Relaxed structures from a DFT study of V on Si's site at the 30° Shockley partial in Si (Fd-3m)

They can include metastable forms and reference structures, such as a clean host or a free molecule. Learned potentials proposed many of the starting structures, and made any amorphous part.

The defect in the dipole's cell (Si575V, charge -1, net moment 2 μB), relaxed in r2SCAN:
576
Lattice="20.5541 -18.8822 0.9265 19.5229 18.8822 -0.7957 0 0 15.3992" pbc="T T T"
Si 11.99 9.031 -0.319
Si 27.572 9.816 -0.253
Si 25.393 6.662 -0.154
Si 25.366 9.012 -0.175
Si 14.23 9.813 -0.209
Si 14.251 12.181 -0.197
Si 16.553 3.534 -0.079
Si 16.501 5.89 -0.149
Si 23.18 5.879 -0.112
Si 18.727 6.669 -0.118
Si 18.706 9.026 -0.14
Si 20.93 9.807 -0.132
Si 20.936 12.164 -0.111
Si 23.157 12.948 -0.133
Si 16.494 12.957 -0.128
Si 16.549 15.317 -0.064
Si 23.19 15.305 -0.072
Si 21.031 2.741 -0.032
Si 23.242 3.526 -0.047
Si 18.792 16.108 -0.031
Si 12.378 -0.411 0.143
Si 18.921 -0.395 0.092
Si 14.55 0.39 0.073
Si 21.128 0.387 0.082
Si 27.958 0.416 0.075
Si 19.052 -2.748 0.186
Si 12.421 -2.778 0.267
Si 25.78 -2.733 0.275
Si 28.086 -6.66 0.408
Si 10.287 -6.035 0.436
Si 10.282 -3.727 0.435
Si 30.316 -5.832 0.504
Si 30.334 -3.446 0.456
Si 8.049 -6.733 0.558
Si 5.874 -2.773 0.668
Si 32.617 -2.738 0.719
Si 5.946 -0.392 0.843
Si 32.693 -0.367 0.846
Si 3.781 0.41 0.931
Si 39.526 -0.405 1.06
Si 37.33 0.403 1.096
Si 4.061 2.764 1.155
Si 6.33 3.53 1.239
Si 6.375 5.894 1.317
Si 33.092 3.616 1.412
Si 33.143 5.949 1.465
Si 8.624 6.648 1.518
Si 28.716 6.695 1.626
Si 28.694 9.037 1.64
Si 10.872 9.844 1.578
Si 9.182 -0.624 1.715
Si 31.003 2.598 1.722
Si 10.95 2.695 1.68
Si 13.136 5.881 1.681
Si 15.354 9.033 1.73
Si 13.174 3.517 1.764
Si 26.58 3.523 1.826
Si 19.847 5.881 1.816
Si 26.519 5.878 1.757
Si 15.367 6.67 1.759
Si 22.065 6.662 1.811
Si 22.04 9.015 1.79
Si 17.587 9.812 1.78
Si 24.256 9.796 1.756
Si 24.253 12.145 1.774
Si 17.601 12.172 1.8
Si 19.832 12.955 1.821
Si 17.685 2.745 1.869
Si 24.373 2.741 1.877
Si 19.904 3.526 1.879
Si 19.88 15.313 1.886
Si 22.107 16.106 1.875
Si 15.599 -0.399 2.046
Si 22.291 -0.397 1.995
Si 11.243 0.368 2.038
Si 17.805 0.392 2.012
Si 24.5 0.387 1.972
Si 17.959 -16.108 2.08
Si 20.186 -15.317 2.067
Si 20.238 -12.958 2.144
Si 20.185 -3.53 2.119
Si 15.726 -2.753 2.131
Si 22.404 -2.75 2.129
Si 29.099 -0.256 2.095
Si 22.469 -12.174 2.163
Si 15.825 -12.148 2.195
Si 15.826 -9.802 2.226
Si 22.489 -9.813 2.196
Si 18.04 -9.018 2.189
Si 24.722 -9.032 2.244
Si 18.019 -6.667 2.18
Si 24.719 -6.666 2.227
Si 13.57 -5.906 2.242
Si 20.236 -5.884 2.172
Si 13.528 -3.553 2.193
Si 26.941 -3.497 2.233
Si 11.388 -9.068 2.349
Si 26.951 -5.868 2.306
Si 9.168 -2.884 2.326
Si 29.165 -2.638 2.317
Si 29.198 -9.851 2.403
Si 11.375 -6.73 2.371
Si 31.438 -6.655 2.462
Si 6.942 -5.959 2.5
Si 6.959 -3.62 2.543
Si 33.682 -5.887 2.637
Si 33.716 -3.517 2.68
V 31.427 0.337 2.71
Si 7.251 0.366 2.691
Si 35.977 -2.764 2.783
Si 2.709 -0.406 2.849
Si 0.518 0.401 2.893
Si 36.135 -0.396 2.968
Si 33.962 0.486 2.976
Si 7.476 2.706 3.147
Si 34.196 2.826 3.294
Si 32.021 6.707 3.411
Si 9.747 3.433 3.535
Si 29.847 3.636 3.525
Si 9.752 5.825 3.477
Si 29.797 5.961 3.549
Si 11.99 9.032 3.53
Si 11.987 6.651 3.578
Si 14.226 9.823 3.64
Si 27.586 9.804 3.588
Si 14.24 12.196 3.649
Si 14.32 2.737 3.731
Si 16.496 5.885 3.7
Si 23.189 5.879 3.734
Si 18.724 6.666 3.731
Si 25.402 6.666 3.684
Si 18.706 9.024 3.707
Si 25.372 9.017 3.67
Si 20.931 9.807 3.715
Si 20.943 12.165 3.735
Si 23.166 12.949 3.713
Si 16.483 12.966 3.721
Si 21.036 2.741 3.813
Si 27.688 2.744 3.758
Si 16.547 3.527 3.772
Si 23.246 3.524 3.793
Si 16.528 15.329 3.785
Si 23.212 15.308 3.771
Si 18.771 16.112 3.818
Si 18.962 -0.394 3.928
Si 21.167 0.388 3.913
Si 27.735 0.374 3.896
Si 21.271 -16.114 3.984
Si 16.886 -15.29 4.031
Si 23.514 -15.321 4.013
Si 19.059 -2.748 4.033
Si 12.227 -0.428 4.047
Si 25.543 -0.388 3.95
Si 14.441 0.387 3.952
Si 23.573 -12.961 4.091
Si 16.92 -12.939 4.103
Si 19.138 -12.161 4.079
Si 19.148 -9.806 4.111
Si 21.371 -9.027 4.117
Si 21.353 -6.672 4.105
Si 16.902 -5.89 4.106
Si 23.578 -5.894 4.136
Si 16.851 -3.538 4.055
Si 23.535 -3.537 4.075
Si 12.415 -2.774 4.123
Si 25.753 -2.739 4.115
Si 25.816 -12.186 4.158
Si 12.507 -9.843 4.242
Si 25.842 -9.819 4.183
Si 14.71 -9.031 4.161
Si 14.692 -6.681 4.155
Si 28.081 -9.037 4.3
Si 28.088 -6.657 4.256
Si 10.244 -5.916 4.292
Si 10.225 -3.555 4.298
Si 30.32 -3.447 4.288
Si 8.047 -6.731 4.407
Si 30.324 -5.834 4.355
Si 5.916 -2.794 4.509
Si 32.598 -2.709 4.607
Si 6.128 -0.431 4.629
Si 3.919 0.391 4.732
Si 32.866 -0.355 4.938
Si 39.436 -0.397 4.911
Si 37.224 0.409 4.948
Si 4.081 2.756 4.993
Si 30.733 0.638 5.059
Si 6.344 3.52 5.072
Si 6.384 5.889 5.157
Si 33.112 3.623 5.257
Si 33.124 5.957 5.322
Si 8.63 6.648 5.362
Si 10.873 9.845 5.429
Si 10.924 2.68 5.545
Si 30.902 2.903 5.464
Si 13.128 5.87 5.533
Si 28.706 6.706 5.504
Si 28.69 9.044 5.506
Si 13.161 3.502 5.618
Si 26.506 5.892 5.611
Si 15.362 6.663 5.607
Si 15.353 9.028 5.574
Si 22.04 9.014 5.636
Si 17.587 9.81 5.625
Si 24.257 9.793 5.603
Si 24.25 12.142 5.626
Si 17.604 12.171 5.64
Si 17.69 2.745 5.714
Si 24.354 2.744 5.732
Si 19.907 3.526 5.725
Si 26.555 3.539 5.661
Si 19.85 5.881 5.662
Si 22.067 6.661 5.655
Si 19.836 12.955 5.663
Si 19.885 15.314 5.722
Si 22.115 16.108 5.711
Si 17.831 0.392 5.832
Si 17.943 -16.11 5.936
Si 20.174 -15.32 5.923
Si 15.634 -0.399 5.851
Si 22.247 -0.399 5.876
Si 28.851 -0.406 5.866
Si 24.44 0.39 5.861
Si 20.23 -12.961 5.996
Si 15.816 -12.153 6.044
Si 22.46 -12.176 6.016
Si 22.482 -9.816 6.046
Si 18.036 -9.023 6.042
Si 18.013 -6.67 6.034
Si 20.23 -5.889 6.025
Si 13.534 -3.556 6.041
Si 20.179 -3.534 5.971
Si 15.732 -2.753 5.972
Si 22.395 -2.753 5.98
Si 11.092 0.348 5.988
Si 15.819 -9.805 6.078
Si 24.715 -9.038 6.096
Si 24.706 -6.677 6.077
Si 13.575 -5.908 6.084
Si 26.901 -3.527 6.078
Si 11.387 -9.071 6.171
Si 11.378 -6.734 6.171
Si 26.937 -5.89 6.154
Si 29.134 -2.727 6.165
Si 29.2 -9.851 6.251
Si 31.439 -6.654 6.315
Si 9.144 -2.875 6.303
Si 6.937 -5.963 6.353
Si 6.943 -3.625 6.42
Si 33.681 -5.88 6.492
Si 33.716 -3.504 6.558
Si 35.98 -2.753 6.647
Si 2.754 -0.403 6.632
Si 7.094 0.394 6.64
Si 0.553 0.401 6.681
Si 36.114 -0.385 6.878
Si 9.143 -0.622 6.956
Si 33.901 0.456 6.957
Si 7.448 2.724 7.015
Si 34.151 2.805 7.157
Si 9.746 5.831 7.33
Si 32.02 6.725 7.275
Si 9.733 3.442 7.391
Si 29.83 3.597 7.442
Si 29.811 5.941 7.421
Si 11.985 6.65 7.428
Si 11.992 9.03 7.378
Si 27.571 9.818 7.439
Si 16.504 5.887 7.546
Si 25.389 6.668 7.539
Si 25.365 9.016 7.522
Si 14.231 9.817 7.483
Si 14.253 12.188 7.492
Si 14.335 2.737 7.577
Si 27.652 2.769 7.598
Si 16.556 3.531 7.619
Si 23.234 3.528 7.648
Si 23.178 5.881 7.587
Si 18.729 6.667 7.579
Si 18.708 9.025 7.554
Si 20.933 9.805 7.564
Si 20.938 12.163 7.583
Si 23.159 12.947 7.562
Si 16.497 12.959 7.565
Si 16.553 15.319 7.627
Si 23.191 15.304 7.621
Si 21.025 2.741 7.667
Si 18.796 16.109 7.662
Si 21.284 -16.115 7.824
Si 12.381 -0.411 7.842
Si 18.916 -0.396 7.793
Si 25.578 -0.397 7.792
Si 14.554 0.389 7.773
Si 21.12 0.387 7.782
Si 27.765 0.416 7.757
Si 16.859 -15.312 7.886
Si 23.525 -15.325 7.852
Si 23.578 -12.965 7.933
Si 19.127 -12.172 7.93
Si 16.842 -3.535 7.908
Si 23.527 -3.538 7.926
Si 19.051 -2.749 7.885
Si 16.903 -12.955 7.955
Si 25.821 -12.194 8.003
Si 19.143 -9.815 7.962
Si 25.842 -9.825 8.031
Si 14.705 -9.029 8.014
Si 21.366 -9.032 7.968
Si 14.682 -6.68 8.009
Si 21.351 -6.675 7.956
Si 16.892 -5.888 7.958
Si 23.577 -5.895 7.987
Si 12.422 -2.779 7.966
Si 25.75 -2.749 7.97
Si 12.49 -9.813 8.097
Si 28.081 -9.042 8.15
Si 28.083 -6.662 8.108
Si 10.288 -6.036 8.135
Si 10.283 -3.728 8.135
Si 30.32 -5.842 8.209
Si 30.32 -3.453 8.158
Si 8.048 -6.732 8.255
Si 5.876 -2.777 8.364
Si 32.59 -2.707 8.492
Si 5.948 -0.394 8.531
Si 3.784 0.41 8.613
Si 39.539 -0.404 8.733
Si 37.346 0.403 8.767
Si 32.792 -0.356 8.906
Si 4.063 2.763 8.851
Si 6.332 3.529 8.937
Si 6.376 5.894 9.015
Si 33.108 3.616 9.132
Si 33.128 5.954 9.177
Si 8.625 6.647 9.217
Si 28.693 6.736 9.344
Si 28.683 9.068 9.35
Si 10.876 9.838 9.277
Si 9.18 -0.624 9.412
Si 10.95 2.694 9.379
Si 30.901 2.886 9.385
Si 13.137 5.879 9.379
Si 15.359 9.027 9.42
Si 13.175 3.516 9.463
Si 26.549 3.546 9.527
Si 19.847 5.882 9.517
Si 26.503 5.899 9.462
Si 15.37 6.666 9.453
Si 22.066 6.663 9.512
Si 22.04 9.016 9.49
Si 17.591 9.809 9.474
Si 24.257 9.797 9.457
Si 24.253 12.147 9.473
Si 17.607 12.168 9.492
Si 19.837 12.952 9.516
Si 17.686 2.746 9.57
Si 24.351 2.746 9.581
Si 19.905 3.527 9.582
Si 19.888 15.31 9.579
Si 22.114 16.105 9.57
Si 15.601 -0.397 9.748
Si 22.257 -0.399 9.711
Si 28.816 -0.376 9.716
Si 11.242 0.367 9.737
Si 17.807 0.393 9.717
Si 24.454 0.392 9.697
Si 17.962 -16.113 9.778
Si 20.188 -15.318 9.764
Si 20.237 -12.961 9.842
Si 20.178 -3.534 9.821
Si 15.727 -2.751 9.832
Si 22.394 -2.752 9.833
Si 15.818 -12.155 9.899
Si 22.467 -12.178 9.862
Si 15.82 -9.806 9.927
Si 22.485 -9.818 9.895
Si 18.036 -9.024 9.89
Si 24.717 -9.039 9.945
Si 18.014 -6.671 9.881
Si 24.707 -6.677 9.927
Si 13.57 -5.903 9.943
Si 20.231 -5.889 9.873
Si 13.528 -3.55 9.893
Si 26.899 -3.526 9.934
Si 26.938 -5.89 10.007
Si 9.167 -2.884 10.025
Si 29.124 -2.707 10.019
Si 30.885 0.618 9.967
Si 29.2 -9.852 10.103
Si 11.386 -9.061 10.053
Si 11.374 -6.724 10.073
Si 31.448 -6.662 10.163
Si 6.943 -5.962 10.201
Si 6.959 -3.621 10.242
Si 33.698 -5.904 10.336
Si 33.744 -3.538 10.394
Si 7.245 0.364 10.388
Si 36.012 -2.772 10.487
Si 2.726 -0.407 10.533
Si 0.542 0.402 10.569
Si 36.292 -0.415 10.687
Si 34.128 0.392 10.737
Si 7.475 2.704 10.846
Si 34.201 2.768 10.995
Si 32.028 6.717 11.128
Si 9.746 3.431 11.235
Si 9.752 5.823 11.176
Si 11.992 9.027 11.23
Si 29.805 3.712 11.292
Si 29.79 6.022 11.268
Si 11.988 6.647 11.277
Si 14.234 9.803 11.333
Si 27.583 9.809 11.306
Si 14.258 12.167 11.341
Si 14.32 2.738 11.431
Si 16.496 5.886 11.399
Si 23.187 5.882 11.44
Si 18.723 6.667 11.431
Si 25.398 6.672 11.397
Si 18.706 9.025 11.407
Si 25.369 9.022 11.375
Si 20.931 9.808 11.416
Si 20.942 12.166 11.435
Si 16.497 12.949 11.418
Si 23.166 12.95 11.414
Si 21.035 2.744 11.52
Si 27.663 2.77 11.453
Si 16.547 3.528 11.472
Si 23.246 3.527 11.507
Si 16.555 15.308 11.483
Si 23.211 15.308 11.471
Si 18.794 16.106 11.515
Si 18.959 -0.393 11.639
Si 21.163 0.391 11.635
Si 27.715 0.404 11.624
Si 21.279 -16.113 11.679
Si 16.884 -15.312 11.729
Si 23.519 -15.32 11.71
Si 19.059 -2.747 11.737
Si 12.225 -0.427 11.747
Si 25.537 -0.394 11.657
Si 14.438 0.388 11.653
Si 16.916 -12.955 11.803
Si 23.576 -12.961 11.789
Si 19.136 -12.169 11.777
Si 19.145 -9.812 11.811
Si 21.369 -9.031 11.817
Si 21.351 -6.674 11.806
Si 16.903 -5.889 11.807
Si 23.577 -5.895 11.838
Si 16.851 -3.537 11.757
Si 23.529 -3.538 11.779
Si 12.414 -2.773 11.823
Si 25.75 -2.744 11.826
Si 25.818 -12.186 11.857
Si 12.508 -9.833 11.947
Si 25.844 -9.818 11.883
Si 14.712 -9.026 11.863
Si 14.693 -6.677 11.856
Si 28.084 -9.038 12
Si 28.093 -6.658 11.957
Si 10.242 -5.912 11.994
Si 10.222 -3.552 11.998
Si 30.346 -3.45 11.996
Si 8.044 -6.726 12.115
Si 30.332 -5.839 12.05
Si 5.916 -2.794 12.209
Si 32.64 -2.739 12.317
Si 6.124 -0.431 12.331
Si 3.914 0.391 12.434
Si 30.959 0.608 12.433
Si 33.026 -0.405 12.637
Si 39.525 -0.408 12.609
Si 37.35 0.401 12.649
Si 4.08 2.755 12.693
Si 6.344 3.519 12.771
Si 6.383 5.888 12.857
Si 33.141 3.605 12.954
Si 33.143 5.945 13.024
Si 30.943 2.854 13.124
Si 8.629 6.646 13.062
Si 10.873 9.842 13.127
Si 10.922 2.681 13.245
Si 13.127 5.87 13.234
Si 28.717 6.696 13.247
Si 28.694 9.039 13.222
Si 13.159 3.502 13.318
Si 26.512 5.891 13.319
Si 15.362 6.662 13.308
Si 15.354 9.026 13.277
Si 22.038 9.016 13.339
Si 17.588 9.807 13.328
Si 24.254 9.795 13.309
Si 24.248 12.144 13.33
Si 17.606 12.167 13.347
Si 17.688 2.747 13.417
Si 24.369 2.743 13.441
Si 19.906 3.528 13.43
Si 26.571 3.54 13.389
Si 19.847 5.883 13.365
Si 22.065 6.663 13.36
Si 19.837 12.953 13.367
Si 19.889 15.312 13.429
Si 22.118 16.108 13.415
Si 29.026 -0.343 13.473
Si 17.826 0.395 13.538
Si 17.964 -16.112 13.634
Si 20.188 -15.314 13.619
Si 15.63 -0.399 13.553
Si 22.276 -0.396 13.587
Si 24.484 0.39 13.592
Si 20.238 -12.956 13.695
Si 15.827 -12.152 13.743
Si 22.467 -12.17 13.714
Si 22.489 -9.81 13.745
Si 18.039 -9.021 13.742
Si 18.016 -6.669 13.734
Si 20.234 -5.886 13.726
Si 13.533 -3.555 13.741
Si 20.183 -3.531 13.674
Si 15.73 -2.752 13.673
Si 22.401 -2.75 13.687
Si 11.088 0.349 13.688
Si 15.824 -9.804 13.777
Si 24.722 -9.03 13.796
Si 24.719 -6.666 13.776
Si 13.574 -5.907 13.785
Si 26.93 -3.504 13.78
Si 11.387 -9.066 13.876
Si 11.377 -6.73 13.872
Si 26.952 -5.874 13.853
Si 29.168 -2.686 13.854
Si 29.2 -9.853 13.951
Si 31.443 -6.657 14.016
Si 9.141 -2.873 14.005
Si 6.934 -5.959 14.06
Si 6.94 -3.622 14.124
Si 33.7 -5.924 14.181
Si 33.749 -3.57 14.236
Si 36.004 -2.776 14.336
Si 2.764 -0.403 14.349
Si 7.087 0.394 14.345
Si 0.567 0.399 14.407
Si 36.248 -0.417 14.547
Si 34.086 0.42 14.586
Si 9.139 -0.62 14.659
Si 7.446 2.724 14.716
Si 34.181 2.784 14.859
Si 9.744 5.83 15.03
Si 32.032 6.718 14.971
Si 9.731 3.442 15.091
Si 29.857 5.848 15.123
Si 11.983 6.651 15.128
Si 29.932 3.472 15.197
Si 14.332 2.737 15.277
Si 27.711 2.753 15.301
Si 21.286 -16.114 15.527
Si 25.714 -0.38 15.49
Si 16.871 -15.308 15.578
Si 23.527 -15.324 15.553
Si 23.579 -12.964 15.634
Si 19.136 -12.167 15.628
Si 16.843 -3.534 15.607
Si 23.551 -3.525 15.626
Si 16.916 -12.952 15.654
Si 25.821 -12.193 15.703
Si 19.15 -9.809 15.661
Si 25.844 -9.824 15.73
Si 14.707 -9.031 15.713
Si 21.374 -9.025 15.668
Si 14.683 -6.681 15.707
Si 21.362 -6.667 15.655
Si 16.893 -5.888 15.657
Si 23.589 -5.884 15.686
Si 12.494 -9.819 15.792
Si 28.081 -9.04 15.849
